Relaxed structures from a DFT study of these cases:
- Ti on Ga's site with added H near the interface of amorphous HfO2 on amorphous InGa3Zn2O8
- Ti on Ga's site near the interface of amorphous HfO2 on amorphous InGa3Zn2O8

They can include metastable forms and reference structures, such as a clean host or a free molecule. Learned potentials proposed many of the starting structures, and made any amorphous part.

A periodic cell (Ga29HHf40In10O160TiZn20, charge +2), relaxed in r2SCAN:
261
Lattice="11 0 0 0 11 0 0 0 25.96" pbc="T T T"
Ga 0.894 4.854 0.218
O 0.642 1.332 0.378
Ga 1.847 9.327 0.541
O 4.556 5.725 0.723
O 4.312 10.975 0.672
O 0.638 7.97 0.801
O 3.498 8.438 0.912
Zn 4.78 1.879 0.978
O 10.285 5.815 0.992
In 9.744 2.441 1.091
O 7.697 9.952 1.347
Zn 7.292 0.848 1.717
O 1.848 5.497 1.728
O 7.228 5.85 1.695
Zn 7.125 7.95 1.782
In 9.789 9.833 1.84
O 1.034 10.335 1.923
Zn 5.754 4.553 2.013
Ga 1.413 1.277 2.111
Ga 4.535 9.746 2.09
O 3.168 2.002 2.175
O 6.228 2.596 2.159
Ga 0.509 6.769 2.306
O 9.1 7.793 2.333
O 0.63 3.031 2.419
In 3.488 6.76 2.411
O 9.358 0.863 2.483
Ga 8.921 5.57 2.528
O 8.908 3.69 2.598
Zn 2.631 3.818 2.688
O 5.292 8.051 2.837
O 5.786 0.03 2.985
O 1.695 7.848 3.216
O 4.283 4.824 3.321
O 3.36 10.142 3.468
Zn 7.518 2.869 3.643
O 10.586 5.779 3.605
Zn 4.081 0.988 3.675
Ga 1.513 9.672 3.712
Ga 0.205 4.065 3.92
O 10.297 9.648 4.039
O 1.173 0.725 4.057
O 8.141 6.072 4.27
In 10.074 0.792 4.501
In 9.088 7.933 4.489
Ga 6.749 10.582 4.455
O 1.923 4.345 4.639
O 3.572 6.891 4.731
Ga 5.495 7.78 4.683
O 7.113 8.826 4.747
O 8.001 0.928 4.955
O 10.303 2.916 5.052
Ga 3.597 5.039 5.068
O 3.679 1.975 5.228
O 6.63 3.56 5.172
Ga 7.291 5.195 5.589
O 1.657 9.365 5.597
O 5.83 6.293 5.742
O 5.806 0.202 5.929
In 1.923 1.193 5.985
Ga 2.752 7.983 5.953
Zn 5.044 2.87 6.139
O 4.547 8.648 6.29
O 9.808 7.838 6.457
O 10.808 0.334 6.592
Zn 0.022 9.32 6.634
Ga 7.349 1.038 6.74
Ga 10.505 3.282 6.827
O 3.79 4.49 6.899
Ga 4.688 10.326 7.064
O 10.896 5.03 7.197
O 8.188 5.166 7.242
O 1.217 2.687 7.309
O 3.013 0.019 7.42
Zn 1.811 5.066 7.379
O 2.106 7.112 7.432
Zn 5.525 7.218 7.381
Ga 9.629 6.356 7.494
O 6.268 2.305 7.556
O 9.122 2.315 7.615
O 8.223 10.727 7.783
Ga 9.838 0.592 8.188
O 7.099 7.662 8.351
In 7.67 3.587 8.595
O 0.415 9.723 8.645
O 5.678 10.428 8.593
Ga 4.225 4.555 8.896
O 4.483 6.523 8.865
Ga 7.305 9.41 8.876
Ga 2.196 10.264 8.897
Zn 1.85 2.398 9.057
Zn 5.447 1.387 9.193
Ga 2.747 7.205 9.202
O 3.837 2.739 9.287
O 9.969 6.837 9.281
O 2.383 5.223 9.453
O 3.387 9.019 9.542
O 6.049 4.585 9.617
O 9.886 0.851 10.013
O 7.17 2.006 10.003
Ga 10.614 8.703 9.984
O 2.096 0.666 10.065
In 6.242 6.698 10.138
O 8.833 9.239 10.122
O 8.829 4.196 10.406
O 1.26 7.665 10.375
O 0.754 2.977 10.59
O 6.313 8.903 10.606
H 0.915 6.813 10.732
Ti 9.468 5.837 10.755
Ga 4.662 9.781 10.798
O 4.963 0.597 10.942
Ga 8.295 0.94 10.977
Zn 0.537 0.545 11.123
Ga 1.651 4.476 11.125
O 8.071 6.812 11.274
In 3.489 1.911 11.402
Zn 6.975 3.427 11.43
O 0.164 5.583 11.527
O 3.339 4.007 11.727
Ga 7.855 8.784 11.724
O 4.987 6.738 11.803
O 0.084 9.561 11.774
In 10.108 3.083 12.181
O 7.952 10.646 12.251
O 8.171 2.142 12.455
Ga 4.503 5.173 12.508
O 4.205 9.346 12.506
O 10.81 1.175 12.761
O 5.977 4.112 12.82
Ga 0.985 8.306 12.852
O 2.613 1.022 13.017
O 2.026 6.735 12.999
O 1.025 3.724 13.19
Zn 5.537 8.072 13.21
Zn 9.87 10.498 13.153
O 10.397 7.469 13.408
O 7.446 8.255 13.418
O 9.462 4.582 13.503
Hf 0.299 5.605 13.812
Zn 3.385 10.355 13.854
Hf 7.213 0.836 14.114
Hf 1.286 1.928 14.24
O 5.452 1.978 14.42
O 4.247 5.39 14.365
O 1.899 8.897 14.371
Zn 8.796 7.435 14.563
Hf 3.114 7.108 14.814
O 8.822 10.685 14.764
Hf 5.619 3.992 14.907
O 4.86 8.107 15.02
O 10.516 2.558 15.165
O 0.558 0.245 15.295
O 1.687 5.694 15.328
O 6.044 10.689 15.332
O 8.036 2.142 15.363
O 2.576 2.519 15.632
Hf 9.122 4.054 15.601
O 7.181 5.004 15.555
O 10.159 5.844 15.576
O 3.242 10.757 15.724
Hf 9.739 0.928 16.078
Hf 4.606 1.169 16.171
O 7.909 7.747 16.263
Hf 1.379 9.675 16.358
Hf 6.167 8.928 16.505
O 4.994 3.359 16.675
O 2.6 7.738 16.698
O 10.953 8.09 16.69
O 0.208 4.018 17.085
Hf 0.748 6.208 17.06
Hf 2.02 3.135 17.446
O 8.649 4.429 17.511
O 5.466 7.217 17.501
O 10.358 10.421 17.452
O 5.995 1.148 17.644
Hf 7.071 5.852 17.603
Hf 9.222 8.556 17.775
O 7.623 9.826 17.807
O 9.454 1.841 17.88
O 3.525 1.813 18.026
O 2.34 5.035 18.067
O 5.057 9.671 18.09
O 2.23 10.048 18.059
Hf 3.69 8.12 18.487
O 1.018 1.76 18.576
Hf 5.387 2.845 18.746
O 8.311 6.949 18.726
Hf 10.1 3.658 18.819
O 6.139 4.719 18.873
O 10.8 5.808 18.869
O 1.691 7.596 19.106
Hf 10.177 0.461 19.24
Hf 6.497 10.959 19.273
Hf 2.758 0.48 19.437
O 10.191 8.529 19.558
O 7.012 2.112 19.799
O 3.892 6.521 19.768
Hf 1.798 5.713 19.97
O 4.73 0.948 20.073
O 8.855 4.546 20.135
O 8.463 10.807 20.129
O 0.795 3.922 20.236
O 3.324 9.469 20.193
O 0.827 10.863 20.288
O 4.383 3.504 20.417
Hf 9.51 6.487 20.438
O 9.891 2.131 20.457
Hf 0.996 8.834 20.608
O 6.232 9.766 20.999
O 2.443 1.72 21.141
Hf 7.735 3.251 21.284
Hf 4.702 5.363 21.272
O 0.419 6.815 21.312
O 8.145 7.696 21.335
Hf 0.604 2.341 21.524
O 6.669 4.928 21.806
O 2.655 5.577 21.799
Hf 8.194 9.641 21.838
Hf 4.443 9.073 21.907
Hf 4.311 2.034 21.991
O 10.344 9.488 21.988
O 5.351 7.198 22.082
O 2.328 8.441 22.214
O 9.149 5.619 22.398
O 6.308 2.171 22.513
O 4.264 10.996 22.546
O 4.283 3.987 22.916
Hf 7.291 6.66 22.91
O 8.758 2.813 22.982
O 0.511 3.511 23.126
Hf 1.651 6.777 23.129
O 0.485 0.956 23.225
O 7.308 8.677 23.518
O 8.728 10.773 23.534
Hf 10.727 10.18 23.796
Hf 9.675 4.41 23.913
O 0.337 8.207 24.004
O 4.333 8.948 24.046
O 3.21 1.746 24.067
Hf 7.162 2.183 24.416
O 5.853 5.93 24.449
O 3.153 6.357 24.417
O 0.345 5.798 24.554
Hf 3.95 10.889 24.574
O 6.108 0.304 24.697
Hf 1.298 2.203 24.665
O 8.572 6.463 24.675
Hf 4.171 4.46 24.816
O 1.939 10.289 24.955
O 8.075 3.888 25.123
Hf 7.534 9.954 25.165
Hf 4.702 7.446 25.328
O 5.466 2.996 25.424
Hf 10.213 7.362 25.433
O 10.71 3.501 25.545
O 2.359 3.835 25.514
O 9.644 9.41 25.567
Zn 7.245 5.477 25.793
O 8.245 1.249 25.911
O 6.367 8.343 25.953

A periodic cell (Ga29HHf40In10O160TiZn20, charge +2), relaxed in r2SCAN:
261
Lattice="11 0 0 0 11 0 0 0 25.96" pbc="T T T"
O 6.346 8.382 0.006
Ga 0.911 4.904 0.152
O 0.684 1.437 0.485
Ga 1.855 9.39 0.559
O 4.406 10.94 0.645
O 4.569 5.738 0.76
O 0.544 8.11 0.847
Zn 4.886 1.841 0.947
O 10.328 5.859 0.94
O 3.474 8.453 0.911
In 9.77 2.421 1.075
O 7.774 9.933 1.336
O 1.884 5.587 1.626
O 7.254 5.839 1.727
Zn 7.364 0.819 1.769
Zn 7.165 7.946 1.79
In 9.846 9.783 1.881
O 1.075 10.382 1.95
Zn 5.756 4.561 2.041
O 3.259 1.966 2.107
O 6.269 2.612 2.144
Ga 4.581 9.758 2.1
Ga 1.478 1.308 2.207
Zn 2.733 3.845 2.309
Ga 0.526 6.799 2.279
O 9.115 7.75 2.392
O 9.408 0.855 2.499
O 8.965 3.688 2.52
In 3.51 6.795 2.454
O 0.885 3.133 2.617
Ga 8.98 5.568 2.556
O 5.326 8.072 2.826
O 5.853 0.034 3.011
O 1.732 7.852 3.203
O 4.168 4.768 3.318
O 3.396 10.165 3.461
Zn 7.599 2.909 3.604
O 10.68 5.765 3.578
Zn 4.147 1.017 3.668
Ga 1.546 9.668 3.725
O 10.343 9.611 4.05
O 1.2 0.709 4.079
Ga 0.408 4.144 4.112
O 8.252 5.998 4.313
In 10.114 0.783 4.548
Ga 6.792 10.59 4.513
In 9.139 7.884 4.57
O 3.659 6.901 4.732
Ga 5.551 7.805 4.686
O 7.172 8.825 4.729
O 8.064 0.898 5
O 10.375 2.945 5.088
O 6.701 3.537 5.124
Ga 3.671 5.025 5.12
O 3.692 1.976 5.215
O 1.837 4.693 5.235
Ga 7.345 5.157 5.628
O 1.697 9.352 5.602
O 5.931 6.323 5.702
O 5.869 0.192 6
In 1.98 1.089 5.997
Ga 2.83 7.994 5.964
Zn 5.156 2.774 6.122
O 4.617 8.648 6.305
O 10.832 0.239 6.606
O 9.843 7.738 6.551
Zn 0.056 9.226 6.671
Ga 7.475 1.024 6.81
O 4.175 4.413 6.823
Ga 10.527 3.223 6.899
Ga 4.759 10.299 7.139
Zn 1.647 5.215 7.184
O 1.226 2.557 7.289
O 8.119 5.161 7.324
O 2.118 7.171 7.441
Zn 5.608 7.176 7.376
O 10.763 4.946 7.451
O 3.051 10.954 7.453
O 9.14 2.204 7.626
O 6.356 2.27 7.587
Ga 9.539 6.348 7.748
O 8.278 10.647 7.831
Ga 9.907 0.48 8.248
O 7.169 7.618 8.379
In 7.744 3.553 8.662
Ga 4.32 4.478 8.734
O 0.374 9.681 8.698
O 5.728 10.385 8.684
O 4.525 6.497 8.834
Zn 2.001 2.168 8.936
Ga 7.359 9.351 8.947
Ga 2.19 10.131 8.892
Zn 5.52 1.364 9.241
O 2.482 5.114 9.175
Ga 2.776 7.155 9.224
O 3.905 2.651 9.257
O 9.959 6.832 9.505
O 3.47 8.958 9.466
O 6.056 4.511 9.627
Ga 10.604 8.557 10.042
O 2.175 0.515 10.083
O 9.899 0.86 10.076
O 7.222 1.947 10.055
In 6.231 6.607 10.133
O 8.82 9.249 10.222
O 8.855 4.19 10.438
O 0.891 2.788 10.477
O 1.371 7.634 10.498
Ga 1.825 4.317 10.728
O 6.298 8.79 10.67
Ga 4.688 9.732 10.756
H 0.859 6.382 10.853
O 5.035 0.531 11.027
Ga 8.272 0.801 11.016
Zn 0.589 0.383 11.121
O 0.51 5.453 11.229
Ti 9.469 5.814 11.243
O 7.96 6.751 11.336
In 3.511 1.817 11.381
Zn 7.093 3.424 11.473
O 3.322 3.89 11.698
O 5.007 6.546 11.839
Ga 7.837 8.684 11.806
O 0.089 9.533 11.779
In 10.184 2.926 11.859
O 7.896 10.551 12.326
O 4.109 9.184 12.418
O 8.197 2.045 12.505
Ga 4.493 4.992 12.548
Ga 1.132 8.092 12.479
O 10.804 1.106 12.726
O 10.443 7.132 12.678
O 9.55 4.712 12.832
O 5.914 3.842 12.863
O 2.599 0.95 12.994
O 2.158 6.529 12.977
Zn 5.484 7.957 13.144
O 0.931 3.582 13.169
Zn 9.889 10.42 13.164
O 7.418 8.098 13.516
Hf 0.405 5.476 13.604
Zn 3.216 10.21 13.694
Hf 7.216 0.869 14.101
Hf 1.243 1.852 14.19
O 1.77 8.688 14.233
O 4.285 5.243 14.425
Zn 8.351 6.769 14.571
O 8.762 10.71 14.749
O 5.418 1.926 14.796
Hf 3.082 6.968 14.778
Hf 5.744 3.942 14.98
O 4.844 7.953 14.993
O 7.438 4.986 15.135
O 0.474 0.14 15.245
O 10.516 2.507 15.198
O 6.056 10.537 15.238
O 1.621 5.612 15.306
O 10.07 5.75 15.261
O 8.028 2.169 15.386
O 2.473 2.579 15.576
O 3.106 10.598 15.572
Hf 9.161 3.978 15.791
Hf 9.711 0.883 16.068
Hf 1.322 9.566 16.244
Hf 4.642 0.687 16.274
O 7.809 7.549 16.352
Hf 6.154 8.794 16.39
O 2.511 7.688 16.645
O 10.839 8.012 16.668
O 5.58 4.079 16.997
Hf 0.703 6.188 17.011
O 0.066 4.064 17.069
Hf 1.947 3.122 17.361
O 10.226 10.372 17.452
O 6.075 1.26 17.631
O 8.484 4.423 17.582
O 5.391 7.29 17.623
O 4.868 9.884 17.663
Hf 6.843 5.782 17.808
Hf 9.114 8.47 17.785
O 7.502 9.728 17.823
O 3.599 1.921 17.894
O 9.477 1.885 17.861
O 2.27 5.021 18.011
O 2.169 10.05 17.958
Hf 3.594 8.203 18.423
O 1.06 1.698 18.485
Hf 5.393 2.916 18.763
O 8.209 6.899 18.818
Hf 10.074 3.686 18.894
O 10.756 5.808 18.866
O 1.636 7.625 19.067
Hf 6.542 0.043 19.238
Hf 10.192 0.466 19.194
Hf 2.758 0.497 19.343
O 6.084 4.903 19.399
O 10.123 8.485 19.559
O 3.814 6.573 19.713
O 7.008 2.183 19.802
Hf 1.795 5.732 19.937
O 4.734 0.97 19.98
O 3.407 9.52 20.078
O 8.464 10.851 20.09
O 0.81 3.903 20.205
O 8.858 4.552 20.207
O 0.838 10.833 20.222
O 9.952 2.12 20.43
O 4.284 3.474 20.397
Hf 9.48 6.512 20.469
Hf 0.924 8.825 20.582
O 6.226 9.79 20.908
O 2.434 1.653 21.096
Hf 4.766 5.38 21.147
Hf 7.672 3.309 21.336
O 0.417 6.81 21.304
O 8.134 7.721 21.38
Hf 0.628 2.332 21.531
O 2.678 5.593 21.749
Hf 8.153 9.672 21.817
Hf 4.447 9.078 21.858
Hf 4.288 2.045 21.979
O 6.661 4.938 21.969
O 5.347 7.21 22.029
O 10.32 9.491 21.959
O 2.35 8.459 22.106
O 6.294 2.167 22.504
O 9.145 5.666 22.452
O 4.295 10.995 22.517
O 8.782 2.809 22.946
O 4.287 3.993 22.877
Hf 7.27 6.699 22.962
O 0.557 3.502 23.131
Hf 1.706 6.796 23.085
O 0.479 0.97 23.242
O 7.22 8.75 23.486
O 8.714 10.8 23.494
Hf 10.708 10.189 23.765
Hf 9.715 4.39 23.879
O 3.228 1.753 24.022
O 0.425 8.253 23.991
O 4.297 8.94 24.025
Hf 7.177 2.193 24.409
O 3.161 6.356 24.411
O 0.358 5.821 24.485
O 5.843 5.962 24.485
Hf 3.989 10.887 24.553
O 6.13 0.329 24.675
Hf 1.337 2.182 24.699
O 8.532 6.606 24.721
Hf 4.21 4.48 24.765
O 1.956 10.396 24.993
O 8.093 3.936 25.06
Hf 7.544 9.961 25.162
O 5.495 3.009 25.389
Hf 10.247 7.39 25.389
Hf 4.681 7.471 25.368
O 10.736 3.519 25.537
O 2.397 3.836 25.528
O 9.641 9.428 25.489
Zn 7.28 5.499 25.818
O 8.256 1.271 25.91

A periodic cell (Ga29HHf40In10O160TiZn20), relaxed in r2SCAN:
261
Lattice="11 0 0 0 11 0 0 0 25.96" pbc="T T T"
O 6.253 8.408 0.01
Ga 0.857 4.842 0.185
O 0.626 1.337 0.392
Ga 1.795 9.378 0.559
O 4.5 5.736 0.738
O 4.254 10.991 0.662
O 0.462 8.121 0.849
O 10.269 5.842 0.932
O 3.42 8.458 0.906
Zn 4.767 1.883 0.999
In 9.74 2.451 1.1
O 7.698 9.973 1.305
Zn 7.286 0.863 1.698
O 1.819 5.523 1.666
O 7.166 5.867 1.704
Zn 7.059 7.98 1.776
In 9.794 9.822 1.802
O 1.064 10.392 1.958
Ga 1.403 1.307 2.144
O 6.221 2.631 2.137
Zn 5.696 4.58 2.071
Ga 4.476 9.776 2.092
O 3.157 2.032 2.188
Ga 0.499 6.793 2.258
O 9.003 7.787 2.32
O 0.585 3.05 2.381
O 9.333 0.871 2.463
O 8.887 3.741 2.549
Ga 8.88 5.628 2.531
In 3.452 6.763 2.466
Zn 2.622 3.846 2.699
O 5.204 8.076 2.847
O 5.751 0.071 2.952
O 1.705 7.869 3.145
O 4.231 4.895 3.378
O 10.579 5.816 3.538
O 3.347 10.16 3.507
Zn 7.541 2.888 3.62
Zn 4.026 1.007 3.727
Ga 1.5 9.671 3.754
Ga 0.149 4.094 3.886
O 10.305 9.67 3.952
O 1.183 0.78 4.091
O 8.168 6.066 4.296
Ga 6.725 10.655 4.432
In 10.083 0.82 4.495
In 9.03 7.991 4.453
O 1.889 4.247 4.566
Ga 5.403 7.884 4.705
O 7.056 8.891 4.665
O 8.005 0.971 4.92
O 3.44 6.881 4.868
O 10.237 2.969 5.021
O 6.626 3.557 5.128
Ga 3.449 5.037 5.172
O 3.677 2.018 5.264
Ga 7.21 5.208 5.561
O 1.582 9.28 5.606
O 5.87 6.437 5.706
O 5.83 0.243 5.935
In 1.871 1.389 6.036
Ga 2.692 7.964 6.138
Zn 5.054 2.936 6.175
O 4.512 8.688 6.322
O 9.617 8.083 6.418
O 10.817 0.406 6.567
Ga 7.397 1.109 6.723
Zn 10.986 9.393 6.685
Ga 10.401 3.551 6.766
O 4.062 4.537 6.857
O 10.541 5.369 6.863
Ga 4.69 10.383 7.066
O 1.008 2.787 7.345
O 7.933 5.215 7.296
O 3.006 0.071 7.369
Zn 5.62 7.263 7.392
Ga 9.139 6.668 7.476
O 6.28 2.309 7.574
O 9.09 2.428 7.572
O 2.001 7.298 7.704
O 8.297 10.841 7.786
Ga 9.903 0.759 8.185
O 7.376 7.68 8.184
Zn 0.803 5.773 8.304
O 0.41 9.834 8.639
O 5.745 10.38 8.564
In 7.633 3.6 8.666
Ga 4.179 4.682 8.806
Ga 7.433 9.445 8.796
O 4.561 6.683 8.878
Ga 2.191 10.377 8.876
Zn 1.693 2.746 9.072
O 10.16 7.035 9.069
Zn 5.437 1.502 9.162
O 3.737 2.87 9.16
H 10.847 4.711 9.275
Ga 2.817 7.359 9.418
O 5.995 4.619 9.598
O 3.409 9.164 9.557
O 2.47 5.446 9.679
O 1.919 0.806 9.959
O 9.926 1.054 10.038
Ga 10.7 8.719 9.961
O 7.152 2.028 10.096
In 6.384 6.65 10.119
O 8.926 9.405 10.097
O 8.796 4.14 10.482
Ti 9.721 5.734 10.488
O 6.438 8.825 10.455
O 1.278 7.789 10.581
Ga 4.843 9.84 10.642
O 4.816 0.658 10.749
O 1.184 3.134 10.887
Ga 8.315 0.912 10.989
O 8.332 6.798 10.99
Zn 0.49 0.435 11.151
In 3.318 1.983 11.186
Ga 1.931 4.813 11.466
Zn 7.217 3.412 11.582
Ga 7.965 8.853 11.634
O 10.98 5.353 11.731
O 3.593 3.978 11.78
O 5.208 6.645 11.847
O 0.067 9.598 11.831
In 10.326 3.079 12.121
O 7.668 10.688 12.211
O 4.516 9.316 12.362
O 8.413 2.071 12.493
Ga 4.824 5.044 12.517
Ga 1.145 8.042 12.468
O 2.119 6.312 12.808
O 2.888 0.941 12.938
O 0.064 1.244 12.883
O 6.284 4.076 13.033
Zn 5.729 8.041 13.171
O 7.649 8.142 13.258
O 1.288 3.728 13.415
O 10.639 7.435 13.456
Zn 10.391 10.364 13.476
Zn 3.493 10.201 13.621
O 9.716 4.202 13.823
Hf 0.257 5.533 13.909
O 2.145 8.611 14.025
Hf 7.44 0.798 14.092
Hf 1.675 1.952 14.128
O 4.319 5.261 14.35
Zn 8.964 7.511 14.517
O 5.776 2.003 14.74
Hf 3.205 6.933 14.697
O 8.919 10.648 14.731
O 4.954 7.944 14.949
Hf 5.681 3.989 15.083
O 0.485 10.67 15.075
O 8.538 2.122 15.326
O 6.14 10.59 15.264
O 1.679 5.698 15.373
O 3.15 2.512 15.5
O 3.281 10.608 15.508
O 7.283 5.038 15.626
O 10.069 5.947 15.634
O 0.552 2.05 15.816
Hf 9.098 4.098 15.811
Hf 9.977 0.81 16.106
Hf 4.634 0.956 16.126
O 7.981 7.917 16.114
Hf 1.594 9.43 16.162
Hf 6.176 8.843 16.428
O 2.757 7.676 16.598
O 0.018 8.087 16.731
O 10.964 4.07 17.017
O 5.392 3.934 17.075
Hf 0.684 6.179 17.091
Hf 1.871 2.969 17.174
O 10.082 10.36 17.516
O 5.977 1.188 17.621
O 5.499 7.164 17.557
O 8.444 4.242 17.734
Hf 9.142 8.467 17.742
Hf 6.839 5.585 17.83
O 3.511 1.825 17.886
O 9.558 1.811 17.879
O 7.479 9.647 17.927
O 4.927 9.707 17.895
O 2.131 10.101 17.899
O 2.183 4.813 18.018
Hf 3.702 8.056 18.443
O 1.073 1.806 18.616
O 8.241 6.818 18.672
Hf 5.282 2.807 18.828
Hf 10.079 3.623 18.896
O 10.754 5.735 18.901
O 1.671 7.495 18.986
Hf 6.414 10.914 19.223
Hf 10.069 0.4 19.264
Hf 2.678 0.482 19.331
O 6.101 4.722 19.462
O 10.139 8.409 19.547
O 3.852 6.422 19.672
O 6.928 2.068 19.805
Hf 1.791 5.607 19.933
O 4.635 0.918 19.995
O 3.267 9.402 20.089
O 8.359 10.789 20.12
O 0.774 10.768 20.185
O 0.735 3.897 20.341
O 8.878 4.507 20.276
O 4.171 3.426 20.438
O 9.863 2.068 20.459
Hf 9.462 6.485 20.451
Hf 0.968 8.753 20.51
O 6.132 9.724 20.923
O 2.369 1.574 21.15
Hf 4.744 5.304 21.198
Hf 7.611 3.252 21.279
O 0.41 6.772 21.268
O 8.049 7.67 21.317
Hf 0.565 2.271 21.526
O 2.664 5.586 21.756
Hf 8.094 9.615 21.808
Hf 4.369 9.034 21.873
O 10.259 9.452 21.93
Hf 4.209 1.998 22.014
O 6.642 4.894 22.001
O 5.284 7.167 22.018
O 2.278 8.43 22.145
O 6.224 2.134 22.503
O 9.137 5.724 22.497
O 4.238 10.953 22.527
O 8.706 2.791 22.923
O 4.242 3.963 22.91
Hf 7.227 6.675 22.958
O 0.489 3.459 23.123
Hf 1.626 6.756 23.082
O 0.417 0.927 23.231
O 7.147 8.719 23.47
O 8.656 10.753 23.479
Hf 10.653 10.144 23.736
Hf 9.674 4.346 23.843
O 3.169 1.707 24.019
O 0.335 8.202 23.973
O 4.25 8.912 24.019
Hf 7.098 2.211 24.405
O 3.088 6.349 24.414
O 0.299 5.784 24.504
O 5.779 5.963 24.473
Hf 3.917 10.853 24.562
O 6.064 0.316 24.702
Hf 1.269 2.159 24.671
Hf 4.135 4.475 24.796
O 8.428 6.672 24.753
O 8.02 3.965 25.012
O 1.905 10.308 24.953
Hf 7.484 9.948 25.137
O 5.42 3.003 25.41
Hf 10.179 7.355 25.39
Hf 4.613 7.451 25.367
O 10.666 3.49 25.518
O 2.322 3.812 25.477
O 9.59 9.426 25.489
Zn 7.209 5.501 25.806
O 8.211 1.315 25.881
